Relaxed structures: amorphous Ge14Ga8Te78

A learned potential made each cell by melting and quenching, and DFT then relaxed it at 0 K.

A cell of the glass, with its volume free (8 Ga, 14 Ge and 78 Te atoms), relaxed in r2SCAN+rVV10:
100
Lattice="15.2614 0 0 0 15.2614 0 0 0 15.2614" pbc="T T T"
Ge 3.169 7.042 0.031
Te 13.305 11.564 0.038
Te 2.034 9.477 0.113
Ga 11.394 13.373 0.085
Ge 7.303 6.984 0.205
Te 7.382 9.661 0.371
Te 0.654 13.189 0.598
Te 12.927 4.035 0.821
Te 0.769 5.993 0.769
Te 0.303 3.126 0.919
Ga 4.568 12.58 1.124
Te 3.084 14.811 1.076
Te 14.277 0.166 1.23
Te 7.056 13.177 1.595
Te 5.132 6.646 1.681
Te 9.224 6.348 1.853
Te 3.498 3.197 2.043
Te 8.78 1.418 2.119
Te 10.366 13.663 2.505
Ga 8.545 8.737 2.668
Ge 2.177 9.808 2.756
Te 10.886 9.954 3.087
Te 11.671 2.736 3.186
Te 7.301 3.551 3.249
Te 13.798 6.836 3.24
Te 4.221 11.259 3.307
Te 15.096 10.82 3.493
Ge 1.408 3.437 3.764
Te 12.733 13.838 3.904
Ge 5.034 2.406 3.97
Te 2.65 7.609 4.066
Te 0.797 0.789 4.163
Te 5.086 15.094 4.365
Te 11.579 7.336 4.772
Te 7.009 8.77 4.842
Ge 0.255 7.495 5.109
Te 7.673 11.75 5.082
Te 13.596 3.342 5.154
Te 6.307 6.003 5.389
Ge 10.162 10.948 5.385
Te 8.561 15.039 5.474
Ge 2.81 15.254 5.626
Te 10.629 1.586 5.887
Te 3.565 3.621 5.855
Te 14.952 9.866 6.054
Te 11.585 12.947 6.24
Te 2.123 12.905 6.428
Te 8.785 5.721 6.63
Te 12.245 5.219 6.677
Te 0.5 5.832 7.132
Te 10.513 9.353 7.411
Ga 9.231 3.204 7.499
Te 5.179 9.738 7.619
Te 3.09 1.576 7.745
Ga 7.062 11.631 7.68
Te 14.49 0.144 7.865
Ge 7.776 15.226 8.017
Te 6.878 2.372 8.154
Te 2.295 7.572 8.379
Te 5.772 13.712 8.5
Ge 1.637 14.404 8.581
Te 9.313 11.329 8.967
Te 4.365 5.947 9.163
Te 11.078 3.487 9.334
Te 8.385 6.468 9.308
Ga 6.178 7.851 9.333
Te 13.342 12.797 9.402
Te 9.861 14.728 9.61
Te 0.737 12.076 9.878
Te 12.233 6.611 9.972
Te 3.912 10.334 10.074
Te 14.15 8.607 10.153
Te 15.158 3.663 10.417
Te 14.169 1.014 10.454
Te 3.035 2.927 11.044
Te 9.825 1.771 11.135
Te 12.599 10.695 11.204
Te 6.223 9.342 11.486
Te 5.793 2.36 11.594
Te 1.26 7.256 11.934
Te 9.334 8.838 12.044
Te 1.968 0.503 12.113
Ge 11.138 6.936 12.391
Te 0.86 12.645 12.691
Te 13.705 3.926 12.843
Ge 13.409 12.792 12.854
Te 5.575 13.765 12.856
Te 3.563 6.01 12.988
Te 7.4 5.51 13.287
Te 10.035 4.732 13.385
Te 9.647 12.521 13.539
Ga 14.777 6.241 13.596
Ge 3.87 0.325 13.935
Te 4.232 11.525 14.026
Te 12.822 7.928 14.091
Te 12.558 0.253 14.337
Te 5.142 2.542 14.297
Ge 9.889 9.921 14.503
Ga 7.651 14.059 14.537
Te 8.751 1.192 14.628

A cell of the glass, with its volume free (8 Ga, 14 Ge and 78 Te atoms), relaxed in r2SCAN+rVV10:
100
Lattice="15.2457 0 0 0 15.2457 0 0 0 15.2457" pbc="T T T"
Ga 11.579 9.722 0.027
Te 3.688 5.191 0.485
Te 8.972 9.424 0.544
Ge 14.138 12.793 0.525
Ge 9.853 2.34 0.582
Te 4.892 9.979 0.8
Te 12.796 7.529 0.876
Te 1.072 11.364 0.877
Te 4.576 2.572 1.09
Te 12.049 11.729 1.658
Ge 8.319 13.608 1.668
Ge 2.139 13.735 1.681
Te 14.538 15.076 1.727
Te 10.554 15.243 1.656
Te 7.417 6.109 1.833
Te 4.844 12.584 1.844
Te 6.465 0.203 2.318
Ge 14.128 9.402 2.544
Te 9.128 3.745 2.69
Te 4.858 6.225 2.872
Te 0.936 7.557 3.088
Te 14.849 3.078 3.218
Te 12.62 4.658 3.632
Te 2.557 0.863 3.714
Te 10.406 7.599 3.726
Ga 7.88 1.662 3.932
Te 8.173 11.072 3.963
Ga 5.616 11.673 4.202
Te 14.245 13.815 4.197
Ga 14.192 6.567 4.429
Te 1.773 11.577 4.429
Te 10.115 0.348 4.465
Te 12.672 8.711 4.923
Te 3.933 9.921 5.109
Te 3.163 3.198 5.156
Ga 8.564 8.834 5.252
Te 6.473 7.238 5.512
Ge 0.929 15.072 5.526
Ge 0.609 3.364 5.622
Te 6.672 2.879 5.894
Te 8.392 5.139 5.896
Te 6.696 13.382 5.86
Te 2.587 6.727 6.109
Te 11.049 3.21 6.584
Te 2.316 13.116 6.717
Te 5.045 0.22 6.847
Te 15.238 5.71 6.807
Te 12.741 12.297 6.832
Te 0.157 1.458 7.38
Te 9.814 9.663 7.423
Te 0.181 9.005 7.546
Te 9.255 15.095 7.646
Te 3.862 5.003 7.904
Te 12.036 5.429 7.899
Te 5.601 10.842 8.189
Ge 0.491 11.844 8.567
Ge 9.847 2.157 8.702
Ga 6.846 0.362 8.806
Te 13.337 10.344 8.796
Te 12.441 14.219 8.777
Te 5.944 6.718 8.854
Te 8.803 8.412 9.621
Te 4.136 8.903 9.574
Te 7.544 2.766 9.745
Te 15.031 14.221 9.82
Ga 12.964 4.306 10.107
Ge 7.42 10.608 10.098
Te 3.651 2.061 10.179
Te 9.261 12.469 10.238
Te 0.268 3.813 10.268
Te 3.428 14.558 10.381
Te 11.7 1.956 10.621
Te 2.228 11.192 10.575
Te 6.112 14.001 10.796
Te 5.373 5.321 11.354
Te 9.586 5.245 11.463
Te 12.199 6.215 11.724
Te 2.893 6.49 11.816
Te 15.098 10.607 12.05
Te 15.085 7.827 12.244
Te 15.084 1.912 12.251
Te 6.44 9.794 12.453
Ge 10.182 11.737 12.558
Te 4.7 2.411 12.729
Ga 10.321 3.046 12.706
Te 11.953 9.863 12.695
Te 13.73 13.632 13.305
Te 10.975 14.048 13.521
Ge 4.038 10.81 13.614
Te 8.255 1.94 13.846
Te 9.15 7.117 13.803
Ge 8.22 11.112 13.89
Te 3.302 8.185 14.059
Te 7.527 13.573 14.304
Te 2.489 14.374 14.29
Te 6.587 6.042 14.397
Ge 2.906 1.667 14.488
Te 0.7 3.081 14.579
Te 11.892 3.484 14.723
Te 0.217 7.634 15.051

A cell of the glass, with its volume free (8 Ga, 14 Ge and 78 Te atoms), relaxed in r2SCAN+rVV10:
100
Lattice="15.1795 0 0 0 15.1795 0 0 0 15.1795" pbc="T T T"
Te 7.209 13.063 0.124
Ge 12.999 5.036 0.159
Te 13.447 13.302 0.196
Te 13.558 2.46 0.267
Te 3.871 8.46 0.815
Ge 14.282 10.673 0.848
Te 1.69 14.008 0.909
Te 6.217 4.934 1.227
Ge 6.291 7.567 1.239
Te 8.413 1.819 1.354
Te 9.216 11.013 1.683
Te 11.203 5.807 1.878
Te 9.006 14.268 1.851
Te 2.223 1.356 2.019
Te 3.238 4.677 2.23
Ge 15.029 2.365 2.452
Te 5.695 1.461 2.792
Te 11.318 1.573 2.841
Te 5.193 12.072 2.907
Te 10.85 9.255 3.213
Te 0.505 4.815 3.333
Ge 7.398 10.683 3.563
Te 6.848 8.085 3.71
Te 14.94 9.266 3.894
Te 12.268 4.829 4.235
Te 1.482 13.136 4.165
Te 13.764 1.069 4.309
Te 8.486 4.117 4.697
Te 12.451 12.974 4.745
Ge 6.082 3.033 4.785
Te 4.332 5.115 4.787
Ge 3.47 11.648 4.909
Ga 14.68 11.588 5.036
Te 9.586 1.586 5.058
Te 5.451 14.61 5.062
Ge 10.904 10.916 5.195
Te 2.93 9.048 5.359
Ga 1.848 3.93 5.522
Te 2.132 1.369 5.597
Te 11.098 6.9 5.8
Te 8.439 11.617 5.781
Te 15.06 7.28 6.035
Te 5.28 8.928 6.912
Te 5.915 1.519 6.981
Te 4.745 12.535 7.103
Te 11.748 9.524 7.244
Te 13.514 3.811 7.379
Te 6.783 5.162 7.535
Te 8.344 7.46 7.539
Ga 1.195 9.022 7.497
Te 0.111 11.355 7.602
Te 0.989 4.967 7.766
Te 14.249 15.005 7.831
Te 10.525 2.601 8.003
Ge 12.688 6.425 7.954
Te 3.047 1.743 8.168
Te 10.529 14.869 8.4
Te 2.593 12.808 9.001
Ga 4.331 7.895 9.117
Te 11.322 11.933 9.105
Te 10.111 5.842 9.349
Te 7.889 14.638 9.26
Te 4.668 5.331 9.422
Te 7.202 11.119 9.708
Ge 13.447 13.358 9.729
Te 0.476 1.268 9.771
Te 1.989 8.563 9.918
Ga 13.808 3.237 10.01
Te 4.474 14.458 10.423
Te 6.583 8.541 10.569
Te 11.249 3.198 10.669
Te 7.257 2.717 10.842
Te 13.369 8.433 10.867
Te 10.628 8.164 10.971
Te 0.061 12.015 11.125
Te 2.177 4.167 11.222
Ge 5.87 12.549 11.459
Te 12.58 14.992 11.633
Te 14.764 4.918 11.689
Te 8.194 13.845 12.102
Te 7.521 5.063 12.401
Te 11.624 11.028 12.559
Ge 7.605 1.165 12.883
Ge 14.519 13.824 12.932
Ga 5.79 8.968 13.029
Te 3.75 2.927 13.337
Te 11.501 5.585 13.325
Te 4.729 11.32 13.399
Te 1.647 14.899 13.442
Te 3.794 7.225 13.504
Ga 14.181 8.346 13.454
Ga 5.289 4.932 13.906
Te 0.843 10.178 13.999
Te 9.902 1.955 14.058
Te 7.875 8.138 14.407
Te 10.817 12.976 14.444
Te 5.628 0.908 14.499
Ge 9.286 4.623 14.587
Te 12.128 9.39 14.799
Te 15.1 6.533 15.142

A cell of the glass, with its volume free (8 Ga, 14 Ge and 78 Te atoms), relaxed in r2SCAN+rVV10:
100
Lattice="15.0881 0 0 0 15.0881 0 0 0 15.0881" pbc="T T T"
Ge 2.635 8.598 0.203
Te 12.869 3.222 0.264
Te 12.346 14.207 0.374
Ga 6.545 3.073 0.457
Te 8.328 5.129 0.525
Te 0.297 2.197 0.816
Ga 6.096 10.928 0.771
Te 4.129 4.142 0.91
Ge 14.037 10.099 0.956
Te 0.821 6.17 1.115
Te 11.89 7.222 1.24
Te 9.877 0.404 1.357
Te 6.434 13.467 1.461
Te 4.762 6.927 1.669
Te 2.918 0.4 1.896
Te 10.126 11.229 2.087
Te 1.053 9.724 2.745
Ga 8.821 13.38 2.689
Te 7.045 1.916 2.811
Te 5.102 9.761 2.947
Te 2.745 11.951 2.895
Te 0.675 13.906 3.012
Ge 8.242 5.358 3.19
Te 10.28 3.731 3.546
Te 8.784 7.851 3.524
Te 15.074 2.61 3.57
Te 12.183 5.72 3.556
Te 6.11 4.176 4.159
Te 13.995 11.626 4.255
Te 3.65 1.177 4.504
Te 2.16 4.032 4.567
Te 12.552 0.703 4.843
Ga 6.627 8.536 4.789
Te 0.758 6.588 4.854
Te 5.709 13.081 5.055
Te 8.469 13.561 5.273
Ge 1.514 14.877 5.427
Te 12.561 8.445 5.472
Te 11.828 13.193 5.492
Te 5.147 6.718 5.969
Te 10.529 10.253 6.079
Te 2.917 8.362 6.209
Te 8.628 2.42 6.632
Te 14.584 1.139 6.674
Te 14.882 9.778 6.749
Te 7.214 10.246 6.763
Te 2.251 13.01 7.187
Te 12.858 4.598 7.256
Ge 0.078 5.772 7.284
Te 9.005 6.289 7.312
Ge 4.759 13.808 7.371
Ga 11.599 6.865 7.519
Te 4.255 1.244 7.769
Te 1.903 3.988 7.921
Te 4.54 10.062 8.093
Ge 6.702 1.985 8.316
Ge 12.196 10.876 8.325
Ga 7.93 8.388 8.488
Ge 14.304 13.833 8.591
Te 0.028 7.842 8.919
Te 9.881 2.631 9.187
Te 11.732 14.561 9.207
Te 6.009 4.283 9.337
Te 6.127 12.986 9.495
Ga 8.557 4.859 9.575
Te 5.573 7.985 9.695
Te 12.029 8.386 9.676
Te 7.918 0.135 9.772
Te 10.271 12.004 9.776
Te 0.357 0.764 9.954
Te 14.43 11.56 10.328
Te 9.358 9.196 10.513
Te 1.469 4.469 10.682
Te 2.743 10.196 10.884
Te 2.181 12.959 10.924
Te 13.04 3.823 11.456
Te 3.556 2.983 11.728
Te 4.507 14.331 11.655
Te 9.284 5.836 11.899
Te 11.841 0.044 11.953
Te 5.21 10.07 12.198
Te 10.432 3.212 12.294
Te 14.64 0.291 12.536
Te 13.526 6.31 12.486
Te 5.893 6.047 12.638
Ge 14.095 11.074 12.867
Te 3.226 6.957 13.006
Te 8.844 12.864 13.178
Te 2.704 0.845 13.338
Te 6.939 1.681 13.413
Te 11.733 10.152 13.565
Te 0.156 8.892 13.812
Ge 2.15 4.685 14.158
Te 7.763 9.447 14.466
Te 3.838 11.146 14.475
Ga 7.95 14.744 14.698
Ge 10.727 12.188 14.846
Ge 6.663 7.113 14.916
Te 14.879 12.549 14.875
Ge 13.627 5.683 15.046

A cell of the glass, with its volume free (8 Ga, 14 Ge and 78 Te atoms), relaxed in r2SCAN+rVV10:
100
Lattice="15.1905 0 0 0 15.1905 0 0 0 15.1905" pbc="T T T"
Ga 0.767 12.645 0.059
Te 5.758 0.293 0.176
Ga 14.449 2.222 0.195
Te 15.011 4.766 0.389
Te 9.579 13.45 0.585
Ge 10.409 3.289 0.866
Te 7.665 9.958 1.073
Te 10.973 5.813 1.252
Te 2.018 14.419 1.482
Te 0.821 10.463 1.639
Te 6.731 7.532 2.011
Te 12.058 9.81 2.125
Te 5.925 11.945 2.136
Ge 13.309 5.203 2.242
Ge 7.422 14.316 2.212
Te 2.637 3.479 2.33
Te 15.119 0.839 2.397
Ga 10.698 11.913 2.507
Te 3.073 6.471 2.688
Te 11.991 14.176 2.701
Te 6.822 3.559 2.969
Te 3.272 9.362 3.419
Te 10.23 2.726 3.558
Te 14.011 7.221 3.748
Te 0.208 12.255 3.693
Te 13.009 3.084 3.842
Ga 4.577 2.711 3.97
Te 4.866 0.119 4.251
Te 8.782 11.614 4.324
Ge 1.115 6.23 4.453
Ga 10.642 0.16 4.553
Te 0.988 3.582 4.614
Te 7.571 5.515 5.035
Te 5.655 9.155 4.984
Te 2.831 11.783 5.294
Te 8.424 14.16 5.398
Te 10.491 8.265 5.551
Te 14.277 10.521 5.581
Ge 4.334 6.466 5.834
Te 2.67 14.595 5.813
Te 14.474 0.115 6.241
Ge 10.265 10.743 6.367
Te 4.118 3.586 6.463
Te 5.438 11.549 6.524
Te 1.844 7.246 6.697
Te 12.356 12.25 6.74
Te 11.864 0.84 6.837
Ge 6.707 3.898 6.894
Te 7.936 7.791 7.113
Te 8.308 1.852 7.26
Te 14.323 4.552 7.441
Te 12.411 8.045 7.688
Te 11.739 3.861 7.975
Te 4.902 14.432 8.177
Te 5.229 7.161 8.394
Te 8.706 10.977 8.427
Te 10.057 13.405 8.792
Ge 0.059 15.007 8.766
Te 1.061 12.567 8.925
Te 7.011 5.173 9.247
Te 10.999 6.34 9.257
Te 1.64 1.699 9.588
Te 14.842 7.822 9.733
Ge 7.712 1.507 9.813
Ga 3.493 12.967 9.843
Ge 15.118 5.15 9.901
Te 2.523 4.838 10.147
Te 4.885 10.656 10.085
Te 2.478 9.036 10.21
Te 13.192 0.092 10.366
Te 5.671 2.989 10.443
Te 6.626 14.417 10.413
Te 13.163 11.256 10.586
Te 9.907 1.874 11.256
Ga 14.903 1.93 11.429
Te 7.331 8.352 11.369
Te 10.524 12.254 11.593
Te 13.634 4.212 11.743
Ge 13.553 8.938 11.762
Te 11.11 8.055 11.914
Ge 14.73 13.149 11.87
Te 3.143 6.906 12.013
Te 3.26 13.965 12.288
Te 9.148 4.361 12.452
Ge 6.068 10.414 12.584
Te 1.82 11.632 13.008
Te 8.068 12.948 13.219
Te 7.994 0.616 13.497
Te 0.775 1.089 13.616
Te 8.077 7.133 13.699
Te 10.572 10.168 13.724
Te 14.78 8.945 14.056
Te 4.239 9.061 14.155
Te 4.357 4.817 14.449
Te 13.465 13.108 14.489
Te 11.947 1.772 14.651
Ge 5.658 6.959 14.83
Te 4.783 12.931 14.782
Te 7.991 3.557 14.878
Ga 12.892 10.56 14.941

A cell of the glass, with its volume free (8 Ga, 14 Ge and 78 Te atoms), relaxed in r2SCAN+rVV10:
100
Lattice="15.2154 0 0 0 15.2154 0 0 0 15.2154" pbc="T T T"
Ge 5.619 5.629 0.133
Ge 13.336 12.231 0.124
Te 6.96 0.501 0.487
Te 3.472 2.281 0.668
Te 3.061 13.239 0.666
Te 5.029 8.238 0.932
Te 14.401 2.507 0.964
Te 9.342 13.931 0.966
Ga 5.606 13.475 1.05
Te 1.325 6.154 1.346
Te 11.25 11.35 1.413
Te 12.808 6.756 1.634
Te 11.114 0.785 1.691
Te 9.275 4.533 1.691
Ga 1.426 3.533 1.812
Ga 10.256 7.086 1.778
Te 14.625 13.792 1.879
Te 5.101 4.429 2.391
Ga 3.55 6.569 2.527
Te 7.41 10.478 2.631
Te 13 10.054 3.38
Te 2.157 11.005 3.485
Te 5.982 12.716 3.548
Ge 12.46 14.59 3.526
Te 2.198 15.118 3.631
Ge 14.815 11.918 3.727
Te 13.477 1.837 4.129
Ge 8.06 5.526 4.08
Te 9.36 7.886 4.117
Te 5.415 0.778 4.3
Te 1.942 3.579 4.431
Te 8.175 0.577 4.637
Te 0.106 5.949 4.758
Ge 0.648 1.396 5.177
Te 10.225 4.12 5.214
Te 3.319 7.118 5.171
Te 5.887 8.362 5.246
Ga 2.174 13.097 5.291
Ge 1.827 9.348 5.546
Te 10.064 13.072 5.58
Te 14.527 8.688 5.767
Te 14.934 12.904 6.13
Te 6.269 4.071 6.345
Ga 8.468 2.446 6.381
Te 11.875 11.157 6.467
Te 7.614 12.02 6.459
Te 4.103 0.639 6.844
Te 13.772 4.815 6.775
Te 10.859 8.238 7.049
Te 3.937 12.656 7.137
Te 10.155 5.46 7.669
Te 0.261 1.757 7.806
Te 2.776 10.174 7.809
Te 6.455 8.16 7.923
Ga 7.443 5.769 8.056
Te 5.236 2.643 8.607
Te 9.304 2.042 8.803
Te 8.58 11.071 8.848
Te 2.12 4.427 8.988
Te 14.785 5.714 9.128
Te 11.547 14.472 9.146
Te 12.518 11.909 9.236
Te 7.382 15.213 9.297
Te 2.2 0.593 9.548
Te 0.115 13.903 9.49
Te 12.107 8.043 9.57
Ge 9.223 13.434 9.721
Te 3.033 6.93 9.889
Te 6.947 4.678 10.433
Te 5.514 12.757 10.391
Te 0.485 9.766 10.709
Te 9.982 7.016 11.105
Te 12.192 4.087 11.299
Ge 5.07 6.283 11.382
Te 13.898 1.934 11.636
Te 0.892 12.327 11.653
Te 6.393 8.458 11.972
Te 3.674 14.315 12.013
Te 5.047 1.58 12.165
Te 9.278 12.342 12.177
Te 4.18 10.058 12.458
Te 9.5 1.301 12.671
Te 12.016 10.173 12.703
Ge 6.748 12.964 12.744
Ge 14.427 9.248 12.941
Ge 7.141 0.242 12.999
Te 14.731 6.671 12.987
Te 4.088 4.849 13.383
Ge 10.884 7.963 13.418
Te 0.391 2.988 13.549
Te 12.956 13.989 13.454
Ga 10.394 14.29 13.665
Te 11.403 4.024 13.947
Ge 12.524 6.338 14.341
Te 2.894 8.395 14.264
Te 1.931 0.281 14.538
Te 7.844 4.646 14.514
Te 0.144 10.551 15.015
Te 9.013 8.423 15.128
Te 6.965 11.527 15.137
